Relaxed crystal structures

NaSmO2 (R-3m), relaxed in r2SCAN:
{"group": "R-3m", "cell": {"a": 3.507, "c": 16.604}, "sites": [["Na", "3a", 0, 0, 0], ["Sm", "3b", 0, 0, 0.5], ["O", "6c", 0, 0, 0.2391]]}
